Relaxed point defects in SnWO4 (Pnna)

Each is one defect in a periodic cell, named by the atoms that it adds and removes. Nearby atoms may have rearranged, and its site needn't be the most stable one. Unless it was free, the lattice is the bulk crystal's, which may come from another functional.

One interstitial Al atom (AlO64Sn16W16, charge +3), loosely relaxed in r2SCAN:
97
Lattice="11.2598 0 0 5.6299 0 -10.032 0 11.7166 0" pbc="T T T"
O 14.74 8.175 -9.936
O 10.573 3.671 -9.755
O 9.035 1.2 -9.61
O 14.626 1.236 -9.579
O 10.678 10.439 -9.56
O 16.352 10.481 -9.568
Sn 12.69 0.029 -8.982
Sn 6.957 11.638 -8.996
Sn 13.382 6.111 -8.931
W 14.989 2.914 -8.801
W 10.358 8.75 -8.84
W 15.991 8.794 -8.774
Al 10.669 5.127 -8.657
W 9.154 2.737 -8.65
Sn 7.022 5.889 -8.601
O 10.604 6.88 -8.209
O 14.722 4.687 -8.064
O 9.061 4.668 -8.001
O 5.108 7.104 -8.01
O 7.665 2.412 -7.58
O 13.351 2.374 -7.594
O 11.98 9.199 -7.57
O 6.408 9.348 -7.554
O 10.421 2.265 -7.476
O 4.881 2.388 -7.541
O 9.21 9.23 -7.549
O 14.855 9.367 -7.517
O 11.723 4.528 -7.296
O 13.649 7.081 -7.075
O 6.18 4.646 -7.029
O 7.876 7.04 -6.941
W 12.159 2.936 -6.351
Sn 4.281 5.871 -6.355
W 7.539 8.83 -6.258
W 13.178 8.774 -6.295
W 6.42 2.985 -6.164
Sn 4.216 0.004 -6.145
Sn 9.89 0.018 -6.118
Sn 9.591 6.084 -6.084
O 6.207 1.212 -5.563
O 11.831 1.235 -5.58
O 13.5 10.484 -5.583
O 7.915 10.484 -5.506
O 7.725 3.481 -5.06
O 13.334 3.531 -5.142
O 9.227 8.218 -5.05
O 4.918 3.471 -5.019
O 10.539 3.481 -5.03
O 3.543 8.231 -5.035
O 12.019 8.21 -5.044
O 6.366 8.264 -5.024
O 8.977 1.231 -4.52
O 3.377 1.254 -4.541
O 5.062 10.499 -4.543
O 10.736 10.495 -4.516
Sn 12.679 0.012 -3.968
Sn 7.054 0.051 -3.93
W 9.366 2.938 -3.783
W 4.706 8.817 -3.799
W 10.389 8.811 -3.754
W 3.65 2.926 -3.715
Sn 12.647 5.862 -3.663
Sn 6.971 5.895 -3.549
O 3.345 4.691 -3.082
O 8.994 4.644 -3.046
O 5.089 7.099 -3.016
O 10.715 7.075 -3.04
O 2.046 2.429 -2.604
O 7.647 2.447 -2.491
O 10.508 2.382 -2.522
O 4.819 2.456 -2.462
O 3.541 9.343 -2.544
O 9.189 9.325 -2.526
O 11.995 9.328 -2.545
O 6.344 9.366 -2.523
O 2.274 7.081 -2.056
O 6.114 4.684 -1.96
O 11.784 4.65 -2.02
O 7.906 7.108 -2.02
Sn 9.896 5.816 -1.497
Sn 4.148 5.921 -1.507
W 0.888 2.939 -1.257
W 1.902 8.776 -1.279
W 7.522 8.815 -1.301
Sn 9.843 0.007 -1.159
W 6.52 2.99 -1.202
Sn 4.232 11.64 -1.167
O 0.565 1.217 -0.568
O 2.275 10.485 -0.551
O 6.136 1.298 -0.471
O 7.92 10.501 -0.54
O 2.12 3.462 -0.068
O 3.542 8.232 -0.063
O 10.559 3.452 -0.023
O 7.748 3.551 -0.013
O 0.72 8.234 -0.043
O 6.373 8.225 -0.038

One interstitial Al atom (AlO64Sn16W16, charge +1), loosely relaxed in r2SCAN:
97
Lattice="11.2598 0 0 5.6299 0 -10.032 0 11.7166 0" pbc="T T T"
O 16.19 3.452 -9.955
O 12.034 8.254 -10.023
O 7.523 3.473 -9.894
O 9.015 1.207 -9.544
O 14.59 1.188 -9.516
O 10.721 10.483 -9.536
O 16.43 10.492 -9.442
Sn 12.655 0.009 -8.945
Al 6.199 2.61 -8.89
Sn 7.201 11.467 -8.865
W 9.281 2.919 -8.798
W 14.593 2.956 -8.79
W 10.357 8.782 -8.799
W 16.005 8.768 -8.77
Sn 7.134 5.874 -8.649
Sn 12.623 5.891 -8.603
O 5.109 7.073 -8.066
O 8.979 4.64 -8.019
O 14.617 4.672 -8.027
O 10.725 7.075 -8.044
O 7.528 2.347 -7.643
O 4.94 2.365 -7.628
O 9.173 9.31 -7.551
O 10.459 2.402 -7.511
O 13.315 2.4 -7.542
O 6.382 9.273 -7.487
O 11.985 9.326 -7.503
O 14.815 9.313 -7.539
O 6.183 4.615 -7.113
O 11.814 4.644 -7.017
O 7.937 7.046 -6.974
O 13.548 7.078 -7.012
Sn 4.255 5.858 -6.484
Sn 9.843 5.843 -6.436
W 13.177 8.778 -6.284
W 11.982 2.953 -6.182
W 7.57 8.749 -6.24
Sn 9.837 0.002 -6.115
W 6.364 2.96 -6.142
Sn 4.213 11.703 -6.114
O 11.827 1.161 -5.589
O 6.209 1.2 -5.523
O 7.928 10.456 -5.503
O 13.569 10.472 -5.521
O 7.759 3.441 -5.068
O 10.578 3.432 -4.975
O 13.361 3.417 -5.024
O 4.929 3.475 -5.021
O 3.575 8.219 -5.013
O 6.408 8.203 -4.976
O 9.222 8.215 -5.025
O 12.039 8.217 -5.002
O 10.752 10.472 -4.554
O 3.404 1.187 -4.486
O 9.036 1.176 -4.466
O 5.128 10.467 -4.536
Sn 12.641 11.672 -3.973
Sn 7.05 11.671 -3.925
W 3.573 2.929 -3.783
W 9.188 2.934 -3.77
W 4.742 8.787 -3.779
W 10.372 8.796 -3.769
Sn 12.672 5.963 -3.68
Sn 6.983 5.922 -3.576
O 3.385 4.669 -3.074
O 9.052 4.656 -3.043
O 5.122 7.093 -2.987
O 10.755 7.097 -3.006
O 4.939 2.417 -2.558
O 2.121 2.398 -2.459
O 7.734 2.432 -2.506
O 10.596 2.367 -2.506
O 3.578 9.347 -2.531
O 9.191 9.346 -2.54
O 6.387 9.354 -2.492
O 12.016 9.358 -2.535
O 2.292 7.104 -2.069
O 6.18 4.689 -1.969
O 11.901 4.682 -2.019
O 7.931 7.098 -2.007
W 11.988 2.978 -1.452
W 6.368 2.907 -1.363
Sn 4.198 5.85 -1.436
Sn 9.766 5.943 -1.419
W 1.93 8.786 -1.298
W 7.559 8.821 -1.247
Sn 4.237 0.008 -1.112
Sn 9.93 0.004 -0.971
O 2.322 10.5 -0.568
O 6.193 1.227 -0.517
O 7.948 10.5 -0.502
O 0.574 1.304 -0.162
O 4.851 3.466 -0.005
O 7.704 3.493 -0.02
O 3.569 8.233 -0.029
O 0.772 8.266 -0.032
O 9.231 8.255 -0.033

One interstitial Al atom (AlO64Sn16W16, charge +2, atomic moments summing to 0.9 μB), loosely relaxed in r2SCAN:
97
Lattice="11.2598 0 0 5.6299 0 -10.032 0 11.7166 0" pbc="T T T"
O 13.352 3.489 -10.02
O 6.411 8.25 -9.999
O 14.827 8.237 -10.017
O 9.205 8.361 -10.015
O 11.996 8.422 -9.988
O 9.031 1.185 -9.642
O 14.731 1.197 -9.6
O 16.349 10.487 -9.518
O 10.623 10.693 -9.255
Al 10.623 0.744 -8.975
Sn 7.015 0.007 -8.938
W 9.092 3.136 -8.921
W 14.949 2.977 -8.821
W 15.991 8.787 -8.78
Sn 13.325 11.591 -8.798
W 10.357 8.855 -8.73
Sn 6.951 5.941 -8.581
Sn 12.654 5.851 -8.604
O 14.64 4.649 -8.04
O 9.046 4.705 -8.01
O 5.104 7.083 -8.003
O 10.702 7.144 -8.011
O 10.571 2.15 -7.828
O 13.387 2.318 -7.571
O 4.953 2.416 -7.592
O 7.75 2.429 -7.539
O 6.353 9.339 -7.47
O 9.171 9.327 -7.454
O 11.998 9.341 -7.454
O 14.796 9.34 -7.541
O 11.764 4.554 -7.096
O 6.184 4.667 -6.985
O 7.9 7.079 -6.976
O 13.535 7.064 -6.997
W 12.119 2.852 -6.366
Sn 4.218 5.844 -6.4
Sn 9.867 5.929 -6.394
W 6.446 2.91 -6.328
W 7.531 8.785 -6.242
W 13.175 8.759 -6.242
Sn 4.227 0.004 -6.071
Sn 9.753 11.649 -6.035
O 11.777 1.126 -5.625
O 6.186 1.185 -5.578
O 13.57 10.465 -5.491
O 7.904 10.467 -5.442
O 10.484 3.349 -5.104
O 13.307 3.379 -5.098
O 4.897 3.433 -5.04
O 7.722 3.418 -5.012
O 3.564 8.209 -4.984
O 6.37 8.224 -4.973
O 9.19 8.21 -4.998
O 12.018 8.212 -4.981
O 3.371 1.182 -4.492
O 5.077 10.481 -4.514
O 10.736 10.469 -4.528
O 8.972 1.133 -4.439
Sn 12.6 11.688 -4.02
Sn 6.99 0.017 -3.889
W 9.217 2.937 -3.88
W 3.69 2.923 -3.78
W 10.36 8.749 -3.754
W 4.748 8.768 -3.765
Sn 12.678 5.833 -3.632
Sn 7.031 5.862 -3.562
O 3.365 4.651 -3.07
O 9.031 4.614 -3.028
O 5.113 7.09 -2.983
O 10.722 7.065 -3.007
O 10.569 2.373 -2.564
O 2.121 2.396 -2.491
O 4.912 2.382 -2.528
O 9.19 9.312 -2.513
O 11.987 9.323 -2.492
O 3.577 9.377 -2.493
O 6.387 9.372 -2.502
O 7.697 2.369 -2.427
O 6.177 4.638 -1.962
O 11.835 4.671 -2.013
O 2.272 7.104 -2.027
O 7.861 7.1 -1.951
Sn 3.704 11.698 -1.609
W 11.988 2.885 -1.413
Sn 4.234 5.815 -1.423
Sn 9.872 5.822 -1.417
W 1.913 8.76 -1.269
W 7.55 8.816 -1.259
W 6.48 2.927 -1.215
Sn 9.977 11.705 -1.214
O 2.216 10.557 -0.587
O 0.582 1.22 -0.513
O 8.038 10.532 -0.549
O 6.129 1.279 -0.257
O 4.811 3.54 -0.054
O 2.059 3.493 -0.014
O 10.518 3.486 -0.049
